Relaxed structures from a DFT study of an O vacancy near the interface of amorphous Al2O3 on amorphous InGaZn4O7

They can include metastable forms and reference structures, such as a clean host or a free molecule. Learned potentials proposed many of the starting structures, and made any amorphous part.

A periodic cell (Al104Ga22In22O309Zn88, charge +2), relaxed in HSE06:
545
Lattice="11 11 0 -11 11 0 0 0 25.5228" pbc="T T T"
Zn 0.473 1.36 0.113
Zn 2.495 6.829 0.064
O -2.327 8.321 0.116
Al 3.802 12.428 0.138
Zn 3.532 15.39 0.069
Al -0.421 4.637 0.204
Zn 0.633 12.188 0.197
O 5.584 15.16 0.173
O -2.483 18.56 0.186
Al -0.321 15.454 0.289
In -3.528 16.664 0.327
Zn 5.174 8.553 0.36
O -5.76 14.972 0.449
Zn -0.52 18.77 0.431
Zn -6.053 8.63 0.481
Ga 6.793 11.435 0.501
Ga -4.463 11.592 0.483
Zn 2.153 18.013 0.452
O 7.071 9.648 0.602
O -4.314 9.779 0.644
O 2.513 11.334 0.601
O 3.256 8.677 0.747
O -7.914 8.964 0.734
In -3.726 5.607 0.783
Zn -0.76 7.485 0.836
Zn 3.198 3.821 0.885
O -7.412 12.807 1.317
O 6.024 7.086 1.44
O -5.039 7.183 1.409
Zn -2.347 13.321 1.418
O 2.964 16.612 1.436
Zn 8.652 13.273 1.458
O 2.828 5.568 1.584
O 4.109 13.068 1.742
O -0.511 1.599 1.783
O -0.571 12.546 1.844
O -3.146 15.133 1.942
O -0.179 4.527 1.974
O -4.194 12.499 2.03
O -3.258 3.924 2.144
In 7.741 8.319 2.14
In -3.286 8.512 2.06
O 6.955 12.301 2.122
O -0.166 15.435 2.082
O 0.88 18.562 2.053
O -2.345 6.578 2.207
O 0.698 7.652 2.162
Zn 4.399 6.484 2.376
In 5.769 14.139 2.433
In -5.112 14.407 2.413
Zn 4.406 17.49 2.433
Zn 1.229 5.798 2.607
Zn -8.699 8.94 2.619
Zn 2.362 8.85 2.567
Zn 1.311 16.654 2.59
Zn -0.32 10.906 2.82
Zn 10.72 10.944 2.826
O -2.086 17.747 2.814
O -9.344 10.743 2.876
Ga 3.027 11.92 2.857
Ga -8 12.017 2.874
O -1.508 20.457 2.888
O -1.514 9.369 2.999
Zn 0.345 2.893 3.095
O 1.642 10.609 3.095
Zn 0.337 13.766 3.159
O 4.775 4.897 3.425
O 4.898 15.87 3.353
Zn -0.53 18.769 3.531
O 2.221 2.577 3.633
In -2.056 4.924 3.588
O 3.747 7.892 3.625
O -7.228 7.952 3.591
O 6.907 9.495 3.624
O -4.068 9.602 3.62
O 4.363 11.012 3.734
O -6.607 11.214 3.731
O 2.193 13.402 3.711
In -1.989 15.872 3.657
Zn -0.443 7.881 3.751
Zn 6.297 11.52 3.813
Zn -4.657 11.692 3.825
O -5.124 13.586 4.329
Zn -5.706 8.921 4.436
O 5.534 13.47 4.438
O 1.957 16.428 4.447
O 1.841 5.565 4.494
Zn 5.253 8.885 4.466
Ga 8.608 9.962 4.548
O -0.762 3.534 4.587
Ga -2.374 10.025 4.63
In 3.418 14.81 4.649
In 3.252 3.978 4.747
O -0.78 14.379 4.677
O -0.72 11.165 4.81
O 10.247 11.156 4.803
O 0.899 19.362 4.817
Zn -5.26 5.723 4.91
Zn 5.702 5.724 4.933
O -1.128 6.389 4.935
O 0.932 8.447 5.034
Zn 2.6 7.358 5.139
Zn 1.096 10.414 5.111
Zn 2.587 18.306 5.061
O -3.437 16.044 5.237
O -1.003 17.206 5.22
O -3.415 5.046 5.256
Zn -10.115 10.27 5.389
O 7.632 11.344 5.355
O -3.336 11.42 5.371
O -4.642 7.402 5.559
O 6.328 7.368 5.633
Zn -6.788 11.511 5.629
Zn 4.252 11.523 5.63
O -2.047 19.567 5.689
In 0.286 4.91 5.769
O -2.06 8.674 5.837
In 0.412 15.771 5.795
Ga -2.866 6.897 5.924
Ga -2.875 17.839 5.912
Zn 9.35 12.393 6.028
Zn -1.565 12.532 5.968
O -5.985 9.769 6.147
O -6.392 15.578 6.131
O 4.625 15.612 6.098
O 4.992 9.751 6.181
O -8.617 11.24 6.174
O 2.431 11.229 6.23
In -4.503 14.225 6.205
In 6.45 14.203 6.205
O 1.761 3.611 6.628
In -0.27 18.836 6.6
O 1.85 14.542 6.688
In -0.267 8.057 6.762
O 3.253 18.728 6.823
O 3.278 7.704 6.895
Zn -4.434 10.832 6.892
Zn 6.556 10.782 6.908
Zn 1.507 1.667 7.037
O 5.354 12.443 7.02
O -5.671 12.472 6.952
Zn 1.541 12.627 7.112
O 8.192 13.44 7.149
Zn -5.66 8.176 7.244
O -2.783 13.444 7.181
Zn 5.353 8.155 7.287
O 0.519 6.198 7.432
Zn -8.178 9.603 7.398
Zn 2.844 9.6 7.442
O 0.718 20.464 7.387
O 0.628 17.125 7.483
O -0.305 1.436 7.607
O -0.282 12.454 7.638
O -2.262 6.942 7.743
O 0.842 9.42 7.73
O -2.241 17.939 7.742
Zn 4.696 5.111 8.008
Zn 4.699 16.111 7.984
O -4.721 15.044 8.194
O 6.278 15.05 8.187
Zn 2.372 17.788 8.242
Zn 2.319 6.822 8.284
O -4.296 9.632 8.411
O 6.721 9.589 8.421
Ga 1.973 3.841 8.501
O -5.391 6.764 8.527
Zn -6.75 12.196 8.542
Zn -1.27 2.849 8.564
O 5.615 6.738 8.575
Zn 4.253 12.177 8.591
Zn -1.266 13.857 8.587
Ga 1.992 14.832 8.55
Zn 0.055 21.785 8.638
Zn 0.07 10.85 8.73
Zn -3.676 5.64 8.845
O -8.445 13.121 8.847
Zn -3.969 13.388 8.836
Zn 7.015 13.382 8.827
O -7.165 10.315 8.909
O 2.582 13.121 8.944
Zn -3.679 16.635 8.871
Zn -0.745 5.721 8.998
O 3.864 10.3 8.968
Zn -0.737 16.718 8.976
O 3.103 5.119 9.109
O 3.144 16.11 9.143
In 8.311 8.512 9.159
In -2.718 8.554 9.155
O -2.202 4.464 9.341
O 0.401 3.993 9.407
O 0.407 14.993 9.427
O -2.202 15.471 9.365
O -1.502 10.131 9.719
O 9.509 10.116 9.681
O 2.439 7.688 9.946
O -5.306 12.405 9.916
O 5.714 12.403 9.939
O 2.376 18.745 9.855
Zn 5.696 10.225 10.104
Zn -5.308 10.261 10.096
O -2.42 13.046 10.111
O 8.585 13.036 10.086
O -9.818 10.949 10.236
O -0.496 7.112 10.302
O 1.189 10.976 10.341
O -0.529 18.118 10.288
O -3.449 7.096 10.417
Zn -5.47 7.279 10.391
Zn 5.53 7.264 10.431
O -3.452 18.087 10.441
In -8.14 9.611 10.684
In 2.862 9.604 10.724
Ga 8.578 11.359 10.819
Ga -2.423 11.377 10.854
In -8.842 12.679 10.944
In 2.184 12.691 11.029
Ga -2.549 3.671 11.116
Ga 1.131 7.245 11.118
Ga -2.569 14.678 11.135
Ga 1.113 18.263 11.065
Zn 3.489 5.09 11.229
O -6.225 8.846 11.24
Zn 3.493 16.094 11.249
O 4.782 8.834 11.279
O 7.202 10.345 11.348
Zn 0.429 4.376 11.389
O -3.814 10.367 11.364
Ga 5.443 13.45 11.412
Ga -5.595 13.46 11.393
O -7.297 14.16 11.447
O -4.388 14.877 11.383
O 6.634 14.88 11.352
Zn 0.416 15.407 11.386
Zn -0.208 20.951 11.393
Zn -0.206 9.971 11.451
O 3.752 14.178 11.569
Zn -1.983 6.96 11.718
Zn -1.998 17.942 11.743
O -1.377 4.932 11.836
O -7.51 11.311 11.813
O 3.528 11.313 11.843
O -6.033 6.144 11.938
O -1.39 15.926 11.862
O 4.959 6.112 11.968
O 1.214 19.813 12.044
O 0.747 2.625 12.141
O 1.732 5.728 12.078
O 1.211 8.804 12.08
O 1.725 16.772 12.051
O -1.214 11.424 12.215
O 9.801 11.403 12.168
O 0.757 13.678 12.168
O -1.582 8.643 12.667
O -1.583 19.639 12.652
Zn -4.505 5.298 12.755
Zn -4.523 16.279 12.82
O -2.497 2.641 12.9
O -2.528 13.627 12.915
Zn -6.262 7.842 12.975
Zn 4.756 7.823 12.999
Zn -3.229 9.592 13.035
Zn 7.754 9.556 13.029
Ga -0.784 1.943 13.111
O -5.366 12.623 13.137
O 5.688 12.607 13.143
Ga -0.782 12.992 13.141
Al -6.882 11.526 13.415
Al 4.166 11.525 13.442
O -2.984 6.212 13.625
Zn 0.034 8.563 13.722
O -2.993 17.214 13.653
Zn 0.029 19.577 13.693
Zn -1.301 5.274 13.784
Zn -1.33 16.264 13.812
O 3.027 7.507 13.885
O 3.016 18.546 13.877
Al 2.047 6.034 14.027
Zn 4.336 14.273 14.026
Al 2.003 17.09 14.01
Zn 1.581 2.682 14.147
O -4.662 8.29 14.139
Ga -3.871 13.397 14.133
Ga 7.154 13.421 14.12
Zn 1.622 13.703 14.148
Zn -6.659 14.214 14.134
O 0.268 6.651 14.229
O 6.347 8.268 14.15
O 2.773 15.468 14.215
O 0.212 17.662 14.222
O 2.78 4.403 14.258
O -6.763 9.983 14.345
O 4.258 9.97 14.346
O -7.807 12.643 14.3
O 3.251 12.67 14.312
O 6.213 15.07 14.315
O 0.192 1.24 14.442
O -0.384 3.746 14.373
O 0.286 12.241 14.376
O -0.464 14.707 14.401
O -4.796 15.035 14.389
O -3.786 10.613 14.634
O 7.25 10.565 14.638
O 1.243 20.613 14.849
Al -8.139 8.921 14.948
Al 2.884 8.905 14.933
O 1.263 9.616 14.874
Al -3.397 7.307 14.961
Al -3.41 18.284 15.025
Al -5.211 9.735 15.251
Al 5.812 9.708 15.278
Al 0.413 11.027 15.544
Al -10.622 10.986 15.572
O -1.93 7.872 15.766
O 7.821 12.847 15.766
O -3.218 12.863 15.804
O -1.253 10.459 15.92
O -1.937 18.813 15.891
O 1.859 5.957 15.999
Al 0.241 6.66 16.038
O 9.746 10.402 16.027
Al 8.148 11.141 16.003
Al -2.859 11.166 15.996
Al 5.913 15.753 16.033
O 4.435 16.768 15.983
O 1.834 17.041 15.953
Al 0.17 17.707 16.048
Al -0.216 3.771 16.092
O 4.396 5.655 16.061
O 4.628 14.283 16.146
Al -0.226 14.769 16.113
Al 3 15.513 16.099
Al -5.077 15.717 16.11
Al 2.984 4.414 16.177
O -6.402 14.207 16.22
O 1.531 14.303 16.227
O 1.514 3.251 16.294
O -3.997 6.369 16.348
O -4.075 17.284 16.308
O -0.907 5.42 16.547
O -7.806 8.432 16.606
O 3.23 8.388 16.565
O 5.381 11.13 16.551
O -5.69 11.162 16.59
O -0.905 16.399 16.591
O 6.359 8.828 16.732
O -4.67 8.889 16.719
O -3.6 4.13 16.899
Al -1.198 8.978 16.869
O 0.36 8.132 17.042
Al 4.895 12.777 17.044
Al -1.264 19.944 17.043
O -10.019 11.51 17.052
O 0.898 11.593 17.053
O -3.645 15.067 17.084
O 0.336 19.164 17.09
O -1.106 2.832 17.205
Al -6.189 12.76 17.184
O -1.136 13.845 17.234
Al -2.535 5.449 17.404
Al 3.572 6.455 17.442
Al 3.585 17.582 17.381
Al 1.678 13.028 17.469
Al 8.012 13.553 17.5
Al -2.495 16.343 17.524
Al 1.602 1.993 17.554
Al -3.014 13.467 17.577
O 7.773 10.926 17.745
Al 1.959 8.615 17.777
O -3.258 10.989 17.75
Al 1.903 19.647 17.832
Al 6.452 7.426 17.879
Al -4.463 7.532 17.869
Al -4.914 10.24 17.948
O 3.334 12.524 17.853
O 3.144 15.821 17.864
O 3.095 4.687 17.985
Al 6.106 10.209 17.989
O -7.736 12.537 18.05
O 6.219 13.312 18.151
O -5.905 6.677 18.436
O -4.891 13.257 18.361
O 5.052 6.515 18.502
O -3.003 6.754 18.649
O 2.477 7.193 18.602
O -1.469 9.346 18.566
O -3.197 17.539 18.639
O 2.462 18.221 18.639
O 2.201 10.036 18.737
O 1.161 13.988 18.85
O -1.501 20.349 18.771
O -1.958 4.509 18.919
O -8.9 10.004 18.895
O 1.049 2.928 18.96
Al -0.829 3.109 19.056
O 6.011 8.801 19.113
O -4.857 8.894 19.142
O -2.143 12.804 19.086
O 8.829 12.87 19.066
Al -0.758 14.017 19.061
O -1.829 15.501 19.094
Al 3.342 11.323 19.15
Al -1.987 11.032 19.286
O 5.091 11.101 19.311
Al 8.955 11.101 19.253
Al -7.775 11.282 19.298
O -6.012 11.005 19.354
Al 2.572 15.211 19.363
Al 2.397 4.168 19.493
Al 5.762 14.127 19.621
Al -0.992 8.061 19.734
Al -5.375 14.119 19.802
O -4.547 4.741 19.912
O 1.189 5.367 20.041
O 0.7 8.374 20.012
O 3.978 14.159 19.967
Al -2.797 5.544 20.077
Al -5.778 5.999 20.06
O 1.22 16.25 20.067
Al 5.149 5.955 20.177
O -4.612 15.672 20.152
Al -2.833 16.48 20.175
Al -1.076 19.39 20.209
O -0.308 0.345 20.274
Al 2.073 7.023 20.308
Al 1.177 10.114 20.294
O -7.176 14.15 20.283
Al 2.045 17.946 20.33
O 0.68 19.325 20.255
O -0.38 11.162 20.365
O -1.113 6.424 20.523
Al -9.896 10.104 20.514
Al -5.927 8.743 20.559
Al 5.029 8.686 20.585
O 7.753 10.842 20.565
O 2.431 11.484 20.645
O 3.626 16.601 20.613
O -3.217 10.908 20.677
Al -4.904 11.376 20.701
O -1.829 17.91 20.671
O 3.511 5.714 20.763
O -0.604 3.324 20.941
O 3.263 8.47 20.877
O -8.52 11.306 20.889
Al 6.1 11.394 20.851
O -0.355 13.909 20.861
O -7.616 8.368 20.992
O -1.987 8.653 21.021
O 5.916 13.131 21.056
O 5.843 7.197 21.226
O -5.129 7.26 21.161
O -5.17 13.014 21.233
Al 0.758 15.164 21.33
Al 0.125 4.941 21.367
Al -0.365 1.647 21.534
O 5.319 10.019 21.685
Al 4.223 13.698 21.722
O -1.441 20.3 21.666
O -5.511 10.076 21.755
Al -0.402 12.374 21.785
O -3.015 5.775 21.864
Al -2.798 9.791 22.032
Al -6.718 13.627 21.974
O 2.368 14.611 22.001
Al -1.85 7.214 22.09
O -2.512 16.088 22.103
O 1.922 17.593 22.128
O 1.674 6.881 22.212
O 1.323 9.858 22.177
Al 8.43 10.57 22.228
Al 2.461 11.383 22.421
Al -2.027 17.824 22.405
O 1.597 4.404 22.467
O 9.242 12.21 22.522
Al 3.35 16.303 22.468
O 0.945 21.001 22.454
Al 3.104 5.59 22.584
O 4.035 12.2 22.636
O 1.014 1.714 22.68
Al -7.955 7.979 22.739
Al 2.756 8.424 22.664
Al -8.785 11.307 22.672
O 4.755 15.099 22.741
O -6.506 15.137 22.81
O -0.777 5.577 22.904
O -1.284 10.769 22.855
O 1.086 12.508 22.894
O -1.746 13.247 22.895
O 0.068 15.604 22.915
Al -4.939 7.19 22.977
O -3.267 8.171 22.999
O 6.86 11.431 22.968
O -7.256 12.28 22.997
O -6.691 6.743 23.137
O 4.059 7.241 23.053
Al 5.848 7.317 23.079
O -0.686 8.076 23.219
Al -1.641 15.009 23.178
O -0.549 18.341 23.225
O -3.353 18.619 23.158
Al -0.478 20.194 23.302
Al -2.537 5.002 23.425
O -7.692 9.731 23.434
Al 0.047 9.658 23.412
Al 5.143 10.674 23.39
O 7.489 14.461 23.403
Al -5.98 10.305 23.473
O -3.636 10.612 23.519
Al 7.919 12.762 23.541
Al 1.4 3.158 23.649
Al 0.499 6.839 23.609
O 3.306 10.066 23.623
Al 0.902 17.264 23.636
Al -2.397 11.888 23.755
Al 1.706 14.22 23.755
O 8.886 9.881 23.88
O -4.221 5.868 24.046
Al 5.977 15.25 23.96
O 2.354 16.019 24.046
O -5.331 8.689 24.134
O 5.848 8.946 24.079
O 1.988 18.762 24.212
O 1.679 8.219 24.252
O -4.909 16.922 24.279
Al -6.208 15.76 24.448
O 3.163 5.448 24.451
Al 7.705 8.779 24.561
Al -3.567 9.041 24.601
O 2.739 2.908 24.739
O 3.115 13.686 24.73
O 0.118 3.189 24.882
Al -8.994 9.498 24.869
O -9.008 11.344 24.893
O -5.946 11.447 24.909
O -1.92 15.442 24.926
O 0.532 10.361 24.952
O 0.215 20.362 25.042
O 5.192 11.518 25.082
Al -7.502 12.365 25.059
O 0.503 14.052 25.123
O -2.071 4.932 25.178
Al 2.275 9.769 25.163
O 0.376 6.168 25.273
O -2.874 12.329 25.337
O 8.085 12.511 25.263
O 0.32 17.026 25.368
